Relaxed structures from a DFT study of Co(CH2CHCH2)(CO)2 adsorbed on Al/Co-terminated CoAl(110)

They can include metastable forms and reference structures, such as a clean host or a free molecule. Learned potentials proposed many of the starting structures, and made any amorphous part.

A slab (Al32C5Co33H5O2, net moment 0.8 μB), relaxed in rev-vdW-DF2 with the first 32 atoms held:
77
Lattice="9.8332 0 0 -3.2777 9.2708 0 0 0 22.5" pbc="T T F"
Al 0 0 6
Co 2.458 0 6
Al 4.917 0 6
Co 7.375 0 6
Co -0.819 2.318 6
Al 1.639 2.318 6
Co 4.097 2.318 6
Al 6.555 2.318 6
Al -1.639 4.635 6
Co 0.819 4.635 6
Al 3.278 4.635 6
Co 5.736 4.635 6
Co -2.458 6.953 6
Al 0 6.953 6
Co 2.458 6.953 6
Al 4.917 6.953 6
Co 0.819 1.159 8.007
Al 3.278 1.159 8.007
Co 5.736 1.159 8.007
Al 8.194 1.159 8.007
Al 0 3.477 8.007
Co 2.458 3.477 8.007
Al 4.917 3.477 8.007
Co 7.375 3.477 8.007
Co -0.819 5.794 8.007
Al 1.639 5.794 8.007
Co 4.097 5.794 8.007
Al 6.555 5.794 8.007
Al -1.639 8.112 8.007
Co 0.819 8.112 8.007
Al 3.278 8.112 8.007
Co 5.736 8.112 8.007
Al 0.007 0.006 10.013
Al 4.92 0.001 10.001
Al 1.649 2.308 10.007
Co 4.103 2.317 9.989
Al 6.561 2.327 10.041
Co 9.003 2.319 9.997
Al -1.638 4.633 10.008
Co 0.813 4.643 9.991
Al 3.272 4.626 10.005
Co 5.724 4.65 10.025
Co 2.471 6.939 10.013
Al -0.006 6.95 10.03
Al 4.905 6.962 10.04
Co 7.355 6.959 10.018
Co -0.816 9.269 9.986
Co 4.117 9.264 10.021
Co 0.837 1.14 11.933
Co 5.718 1.13 11.942
Co 2.482 3.464 11.924
Co 0.843 8.145 11.933
Al 0.087 3.411 12.036
Co 7.449 3.545 12.047
Co -0.837 5.703 12.018
Al 6.546 5.815 12.034
Al 8.162 1.203 12.097
Al 4.954 3.431 12.068
Co 3.997 5.727 12.079
Al 1.577 5.817 12.073
Al -1.579 8.096 12.062
Al 3.263 8.126 12.122
Co 5.779 8.201 12.099
Al 3.275 1.163 12.152
C 7.854 4.983 13.659
H -0.886 5.255 13.837
H 7.783 3.862 13.88
C 3.6 5.658 13.908
Co 5.256 6.555 13.892
C 5.773 8.427 13.892
C 7.033 5.748 14.648
O 2.812 5.375 14.755
O 5.841 8.987 14.939
H 5.564 4.217 15.124
H -2.284 6.609 15.088
C 5.888 5.249 15.291
H 5.565 5.69 16.239

A slab (Al32C5Co33H5O2, net moment 0.2 μB), relaxed in rev-vdW-DF2 with the first 32 atoms held:
77
Lattice="9.8332 0 0 -3.2777 9.2708 0 0 0 22.5" pbc="T T F"
Al 0 0 6
Co 2.458 0 6
Al 4.917 0 6
Co 7.375 0 6
Co -0.819 2.318 6
Al 1.639 2.318 6
Co 4.097 2.318 6
Al 6.555 2.318 6
Al -1.639 4.635 6
Co 0.819 4.635 6
Al 3.278 4.635 6
Co 5.736 4.635 6
Co -2.458 6.953 6
Al 0 6.953 6
Co 2.458 6.953 6
Al 4.917 6.953 6
Co 0.819 1.159 8.007
Al 3.278 1.159 8.007
Co 5.736 1.159 8.007
Al 8.194 1.159 8.007
Al 0 3.477 8.007
Co 2.458 3.477 8.007
Al 4.917 3.477 8.007
Co 7.375 3.477 8.007
Co -0.819 5.794 8.007
Al 1.639 5.794 8.007
Co 4.097 5.794 8.007
Al 6.555 5.794 8.007
Al -1.639 8.112 8.007
Co 0.819 8.112 8.007
Al 3.278 8.112 8.007
Co 5.736 8.112 8.007
Al -0.001 0.002 10.014
Al 4.924 0.007 9.995
Co -0.815 2.327 10.008
Al 1.631 2.302 10.007
Co 4.08 2.329 10.001
Al 6.554 2.312 10
Al -1.633 4.637 10.035
Co 0.829 4.619 10.017
Al 3.282 4.635 10.039
Co 5.716 4.648 10.008
Co -2.444 6.943 10.013
Al -0.012 6.947 10.029
Co 2.474 6.949 10
Al 4.918 6.957 10.033
Co -0.822 9.268 9.985
Co 4.107 9.268 9.989
Co 0.802 1.161 11.936
Co 5.746 1.16 11.927
Co 7.332 3.449 11.913
Co 5.753 8.128 11.941
Co 0.839 8.153 11.91
Co 2.447 3.369 12.036
Al 1.597 5.842 11.979
Al 3.312 1.127 12.094
Al 8.191 1.16 12.145
Al 4.929 3.446 12.109
Co -0.864 5.765 12.065
Co 4.122 5.818 12.135
Al 6.54 5.785 12.068
Al -1.627 8.132 12.106
Al 3.283 8.149 12.097
Al -0.012 3.505 12.157
C 2.488 3.072 13.847
Co 2.615 4.966 13.873
C -0.446 4.923 13.99
H -1.009 5.901 14
C 4.251 5.914 13.999
H -1.152 4.175 14.382
H 1.276 7.104 14.665
O 2.554 2.353 14.797
C 0.757 4.995 14.868
O 4.908 6.187 14.949
C 1.543 6.138 15.112
H 0.823 4.178 15.594
H 2.114 6.201 16.044

A slab (Al32C5Co33H5O2), relaxed in rev-vdW-DF2 with the first 32 atoms held:
77
Lattice="9.8332 0 0 -3.2777 9.2708 0 0 0 22.5" pbc="T T F"
Al 0 0 6
Co 2.458 0 6
Al 4.917 0 6
Co 7.375 0 6
Co -0.819 2.318 6
Al 1.639 2.318 6
Co 4.097 2.318 6
Al 6.555 2.318 6
Al -1.639 4.635 6
Co 0.819 4.635 6
Al 3.278 4.635 6
Co 5.736 4.635 6
Co -2.458 6.953 6
Al 0 6.953 6
Co 2.458 6.953 6
Al 4.917 6.953 6
Co 0.819 1.159 8.007
Al 3.278 1.159 8.007
Co 5.736 1.159 8.007
Al 8.194 1.159 8.007
Al 0 3.477 8.007
Co 2.458 3.477 8.007
Al 4.917 3.477 8.007
Co 7.375 3.477 8.007
Co -0.819 5.794 8.007
Al 1.639 5.794 8.007
Co 4.097 5.794 8.007
Al 6.555 5.794 8.007
Al -1.639 8.112 8.007
Co 0.819 8.112 8.007
Al 3.278 8.112 8.007
Co 5.736 8.112 8.007
Al -0.001 0.005 9.995
Al 4.915 0.001 10.042
Co 7.355 0.011 10.015
Al 1.628 2.325 10.011
Co 4.113 2.308 10.012
Al 6.554 2.317 10.045
Co 9.004 2.322 9.992
Co 0.812 4.644 9.992
Al 3.273 4.635 9.995
Co 5.741 4.63 9.988
Al 8.193 4.637 10.012
Al 4.924 6.948 10.008
Co -2.452 6.95 9.988
Al 0 6.955 10.045
Co 2.442 6.968 10.015
Co -0.804 9.259 10.012
Co 0.79 1.154 11.925
Co 2.453 3.506 11.925
Co 7.388 3.505 11.948
Co -0.842 5.773 11.948
Co 4.088 5.761 11.911
Co 5.765 8.132 11.911
Al 3.2 1.214 12.066
Co 5.699 1.173 12.139
Al 8.196 1.165 12.105
Al 0.009 3.47 12.149
Al 4.903 3.5 12.1
Al 1.634 5.79 12.105
Al 6.534 5.81 12.138
Al -1.665 8.117 12.101
Co 0.795 8.142 12.14
Al 3.345 8.065 12.062
C 5.454 1.467 13.908
C 0.439 8.273 13.91
Co 2.334 8.783 14.063
H 4.463 7.291 14.743
O 5.187 2.165 14.835
O -0.304 8.289 14.839
H 7.987 0.476 15.168
H 2.239 6.218 15.162
C 3.675 7.842 15.266
C 2.412 7.254 15.462
C 3.795 9.229 15.465
H 6.469 0.461 16.226
H 1.733 7.648 16.224

A slab (Al32C5Co33H5O2), relaxed in rev-vdW-DF2 with the first 32 atoms held:
77
Lattice="9.8332 0 0 -3.2777 9.2708 0 0 0 22.5" pbc="T T F"
Al 0 0 6
Co 2.458 0 6
Al 4.917 0 6
Co 7.375 0 6
Co -0.819 2.318 6
Al 1.639 2.318 6
Co 4.097 2.318 6
Al 6.555 2.318 6
Al -1.639 4.635 6
Co 0.819 4.635 6
Al 3.278 4.635 6
Co 5.736 4.635 6
Co -2.458 6.953 6
Al 0 6.953 6
Co 2.458 6.953 6
Al 4.917 6.953 6
Co 0.819 1.159 8.007
Al 3.278 1.159 8.007
Co 5.736 1.159 8.007
Al 8.194 1.159 8.007
Al 0 3.477 8.007
Co 2.458 3.477 8.007
Al 4.917 3.477 8.007
Co 7.375 3.477 8.007
Co -0.819 5.794 8.007
Al 1.639 5.794 8.007
Co 4.097 5.794 8.007
Al 6.555 5.794 8.007
Al -1.639 8.112 8.007
Co 0.819 8.112 8.007
Al 3.278 8.112 8.007
Co 5.736 8.112 8.007
Al 0 0.001 10.046
Co 2.439 0.013 10.012
Co -0.804 2.305 10.012
Al 1.637 2.319 10.039
Co 4.078 2.331 10.011
Al 6.555 2.322 9.998
Co 0.837 4.625 10.012
Al 3.276 4.635 10.046
Co 5.726 4.639 9.992
Al 8.185 4.643 10.011
Co 2.463 6.949 9.99
Al -0.004 6.952 9.998
Al 4.915 6.954 10.012
Co 7.368 6.961 9.992
Al 1.646 9.265 10.008
Co 4.103 9.268 9.989
Co 5.765 1.177 11.917
Co 7.35 3.472 11.926
Co -0.824 5.819 11.926
Co 4.111 5.823 11.947
Co 0.812 8.079 11.917
Co 5.713 8.089 11.947
Al 3.349 1.108 12.042
Co 0.805 1.187 12.138
Al 8.171 1.163 12.102
Al -0.072 3.528 12.067
Co 2.428 3.479 12.138
Al 4.921 3.484 12.108
Al 1.627 5.814 12.103
Al 6.565 5.787 12.149
Al -1.645 8.106 12.108
Al 3.257 8.127 12.145
C 0.439 1.323 13.918
C 2.187 3.771 13.922
Co 2.311 1.837 14.038
O -0.319 1.309 14.835
O 1.957 4.491 14.841
H 4.697 1.662 14.912
H -0.044 8.902 14.922
C 2.467 0.245 15.405
C 3.875 2.199 15.395
H 4.088 3.22 15.713
H -1.71 8.994 15.731
C 2.823 1.475 15.983
H 2.141 1.97 16.681
